Relaxed surfaces of MnIrPt (P4mm)

Miller indices refer to the conventional cell with roughly a = 3.9 Å, c = 11.3 Å. A slab's termination, or an adsorbate's site, needn't be the most stable one. Unless it was free, the lattice is the bulk crystal's, which may come from another functional.

A (001) slab (8 Ir, 8 Mn and 8 Pt atoms, net moment 0.7 μB), relaxed in r2SCAN with the first 12 atoms held:
24
Lattice="3.862 0 0 0 3.862 0 0 0 35.3833" pbc="T T F"
Ir 1.931 0 12.979
Ir 0 1.931 12.979
Mn 0 0 14.797
Mn 1.931 1.931 14.823
Pt 1.931 0 16.71
Pt 0 1.931 16.71
Mn 0 0 18.673
Ir 1.931 1.931 18.683
Pt 1.931 0 20.644
Pt 0 1.931 20.644
Mn 0 0 22.632
Ir 1.931 1.931 22.599
Mn 0 0 7.108
Ir 1.931 1.931 7.243
Pt 1.931 0 9.147
Pt 0 1.931 9.147
Mn 0 0 11.116
Ir 1.931 1.931 11.098
Ir 1.931 0 24.485
Ir 0 1.931 24.485
Mn 0 0 26.343
Mn 1.931 1.931 26.376
Pt 1.931 0 28.147
Pt 0 1.931 28.147

A (100) slab (24 Ir, 24 Mn and 24 Pt atoms), relaxed in r2SCAN with the first 24 atoms held:
72
Lattice="3.862 0 0 0 23.027 0 0 0 23.9751" pbc="T T F"
Mn 1.931 0.021 11.022
Pt 0 1.908 11.022
Ir 1.931 3.882 11.022
Pt 0 5.843 11.022
Ir 1.931 7.798 11.022
Ir 0 9.691 11.022
Mn 1.931 11.535 11.022
Pt 0 13.422 11.022
Ir 1.931 15.395 11.022
Pt 0 17.356 11.022
Ir 1.931 19.311 11.022
Ir 0 21.204 11.022
Pt 1.931 1.908 12.953
Mn 0 3.872 12.953
Pt 1.931 5.843 12.953
Mn 0 7.83 12.953
Ir 1.931 9.691 12.953
Mn 0 11.509 12.953
Pt 1.931 13.422 12.953
Mn 0 15.385 12.953
Pt 1.931 17.356 12.953
Mn 0 19.344 12.953
Ir 1.931 21.204 12.953
Mn 0 23.022 12.953
Mn 1.931 11.501 6.956
Mn 1.931 23.014 6.956
Pt 0 1.953 7.189
Pt 0 5.821 7.238
Ir 0 9.597 7.24
Pt 0 13.466 7.189
Pt 0 17.335 7.238
Ir 0 21.11 7.24
Ir 1.931 3.87 7.276
Ir 1.931 7.82 7.283
Ir 1.931 15.383 7.276
Ir 1.931 19.333 7.283
Mn 0 11.51 9.025
Mn 0 23.024 9.025
Pt 1.931 1.887 9.078
Mn 0 3.87 9.079
Pt 1.931 5.834 9.118
Mn 0 7.794 9.108
Ir 1.931 9.683 9.087
Pt 1.931 13.4 9.078
Mn 0 15.384 9.079
Pt 1.931 17.347 9.118
Mn 0 19.308 9.108
Ir 1.931 21.197 9.087
Mn 1.931 0.028 14.901
Pt 0 1.921 14.876
Ir 1.931 3.875 14.937
Pt 0 5.835 14.864
Ir 1.931 7.803 14.871
Ir 0 9.684 14.895
Mn 1.931 11.542 14.901
Pt 0 13.435 14.876
Ir 1.931 15.389 14.937
Pt 0 17.348 14.864
Ir 1.931 19.317 14.871
Ir 0 21.197 14.895
Ir 1.931 9.73 16.701
Ir 1.931 21.244 16.701
Pt 1.931 1.85 16.781
Mn 0 3.909 16.823
Pt 1.931 5.867 16.755
Mn 0 7.767 16.822
Pt 1.931 13.364 16.781
Mn 0 15.423 16.823
Pt 1.931 17.38 16.755
Mn 0 19.281 16.822
Mn 0 0.023 16.965
Mn 0 11.537 16.965

A (103) slab (32 Ir, 32 Mn and 32 Pt atoms), relaxed in r2SCAN with the first 48 atoms held:
96
Lattice="3.862 0 0 0 32.6679 0 0 0 23.9652" pbc="T T F"
Ir 1.931 1.367 9.921
Mn 1.931 12.24 9.905
Pt 1.931 14.94 9.882
Ir 1.931 17.7 9.921
Mn 1.931 28.574 9.905
Pt 1.931 31.273 9.882
Pt 1.931 4.118 9.951
Ir 1.931 6.866 9.977
Ir 1.931 9.57 9.958
Pt 1.931 20.452 9.951
Ir 1.931 23.2 9.977
Ir 1.931 25.904 9.958
Mn 0 10.852 11.248
Pt 0 13.57 11.243
Mn 0 27.186 11.248
Pt 0 29.904 11.243
Pt 0 2.749 11.312
Ir 0 8.201 11.319
Mn 0 16.324 11.275
Pt 0 19.083 11.312
Ir 0 24.534 11.319
Mn 0 32.658 11.275
Mn 0 5.519 11.361
Mn 0 21.853 11.361
Mn 1.931 9.5 12.627
Pt 1.931 12.2 12.605
Ir 1.931 14.961 12.643
Mn 1.931 25.834 12.627
Pt 1.931 28.534 12.605
Ir 1.931 31.295 12.643
Pt 1.931 1.379 12.673
Ir 1.931 4.127 12.699
Ir 1.931 6.831 12.68
Pt 1.931 17.713 12.673
Ir 1.931 20.461 12.699
Ir 1.931 23.165 12.68
Pt 0 0.009 14.034
Ir 0 5.461 14.042
Mn 0 8.112 13.97
Pt 0 10.83 13.966
Mn 0 13.584 13.997
Pt 0 16.343 14.034
Ir 0 21.795 14.042
Mn 0 24.446 13.97
Pt 0 27.164 13.966
Mn 0 29.918 13.997
Mn 0 2.78 14.083
Mn 0 19.114 14.083
Mn 1.931 15.034 7.163
Mn 1.931 31.368 7.163
Pt 1.931 1.501 7.282
Ir 1.931 4.133 7.306
Pt 1.931 6.945 7.319
Ir 1.931 9.577 7.35
Pt 1.931 17.835 7.282
Ir 1.931 20.467 7.306
Pt 1.931 23.279 7.319
Ir 1.931 25.911 7.35
Ir 1.931 12.295 7.404
Ir 1.931 28.629 7.404
Ir 0 10.871 8.375
Pt 0 16.312 8.44
Ir 0 27.205 8.375
Pt 0 32.646 8.44
Mn 0 2.782 8.521
Mn 0 13.615 8.51
Mn 0 19.116 8.521
Mn 0 29.949 8.51
Pt 0 5.479 8.569
Mn 0 8.207 8.616
Pt 0 21.813 8.569
Mn 0 24.541 8.616
Mn 1.931 6.731 15.427
Pt 1.931 9.48 15.4
Ir 1.931 12.215 15.426
Mn 1.931 23.065 15.427
Pt 1.931 25.814 15.4
Ir 1.931 28.549 15.426
Ir 1.931 1.375 15.51
Ir 1.931 4.051 15.461
Pt 1.931 14.982 15.458
Ir 1.931 17.709 15.51
Ir 1.931 20.385 15.461
Pt 1.931 31.316 15.458
Ir 0 2.7 16.626
Pt 0 7.99 16.579
Pt 0 13.527 16.612
Ir 0 19.034 16.626
Pt 0 24.324 16.579
Pt 0 29.86 16.612
Mn 0 5.304 16.737
Mn 0 10.836 16.663
Mn 0 16.322 16.733
Mn 0 21.638 16.737
Mn 0 27.17 16.663
Mn 0 32.656 16.733

A (111) slab (32 Ir, 32 Mn and 32 Pt atoms), relaxed in r2SCAN with the first 32 atoms held:
96
Lattice="5.4617 0 0 0 23.6659 0 0 0 24.0876" pbc="T T F"
Pt 1.365 5.37 10.725
Pt 4.096 5.37 10.725
Mn 0 11.198 10.704
Mn 2.731 11.223 10.71
Pt 1.365 17.203 10.725
Pt 4.096 17.203 10.725
Mn 2.731 23.031 10.704
Mn 0 23.056 10.71
Ir 0 3.147 11.601
Mn 2.731 3.137 11.599
Ir 1.365 9.114 11.613
Ir 4.096 9.114 11.613
Mn 0 14.97 11.599
Ir 2.731 14.98 11.601
Ir 1.365 20.947 11.613
Ir 4.096 20.947 11.613
Pt 1.365 0.911 12.474
Pt 4.096 0.911 12.474
Ir 0 6.957 12.505
Mn 2.731 6.989 12.512
Pt 1.365 12.744 12.474
Pt 4.096 12.744 12.474
Mn 0 18.821 12.512
Ir 2.731 18.79 12.505
Pt 1.365 4.74 13.382
Pt 4.096 4.74 13.382
Mn 0 10.593 13.367
Mn 2.731 10.568 13.361
Pt 1.365 16.572 13.382
Pt 4.096 16.572 13.382
Mn 0 22.401 13.361
Mn 2.731 22.426 13.367
Pt 1.356 2.152 7.231
Pt 4.106 2.152 7.231
Mn 2.731 8.209 7.245
Pt 1.375 13.985 7.231
Pt 4.087 13.985 7.231
Mn 0 20.042 7.245
Ir 0 8.159 7.378
Ir 2.731 19.992 7.378
Mn 2.731 0.01 7.946
Mn 0 11.843 7.946
Mn 0 -0.001 8.009
Mn 2.731 11.832 8.009
Pt 1.359 6.024 8.083
Pt 4.103 6.024 8.083
Pt 1.372 17.857 8.083
Pt 4.09 17.857 8.083
Mn 0 3.815 8.897
Ir 2.731 3.819 8.861
Ir 1.361 9.779 8.887
Ir 4.101 9.779 8.887
Mn 2.731 15.648 8.897
Ir 0 15.651 8.861
Ir 1.37 21.612 8.887
Ir 4.092 21.612 8.887
Pt 1.37 1.561 9.841
Pt 4.091 1.561 9.841
Pt 1.36 13.394 9.841
Pt 4.101 13.394 9.841
Mn 0 7.604 9.887
Ir 2.731 7.608 9.883
Ir 0 19.441 9.883
Mn 2.731 19.437 9.887
Mn 0 2.501 14.226
Ir 1.362 8.47 14.245
Ir 4.1 8.47 14.245
Mn 2.731 14.334 14.226
Ir 1.369 20.303 14.245
Ir 4.093 20.303 14.245
Ir 2.731 2.494 14.253
Ir 0 14.327 14.253
Pt 1.355 0.25 15.213
Pt 4.106 0.25 15.213
Mn 0 6.286 15.189
Ir 2.731 6.305 15.227
Pt 1.376 12.083 15.213
Pt 4.086 12.083 15.213
Ir 0 18.138 15.227
Mn 2.731 18.119 15.189
Pt 1.354 4.083 16.017
Pt 4.107 4.083 16.017
Pt 1.377 15.916 16.017
Pt 4.085 15.916 16.017
Mn 0 9.993 16.064
Mn 2.731 9.97 16.127
Mn 0 21.803 16.127
Mn 2.731 21.826 16.064
Ir 0 1.957 16.739
Ir 2.731 13.79 16.739
Ir 1.353 7.897 16.78
Ir 4.108 7.897 16.78
Ir 1.378 19.729 16.78
Ir 4.084 19.729 16.78
Mn 2.731 1.906 16.865
Mn 0 13.739 16.865
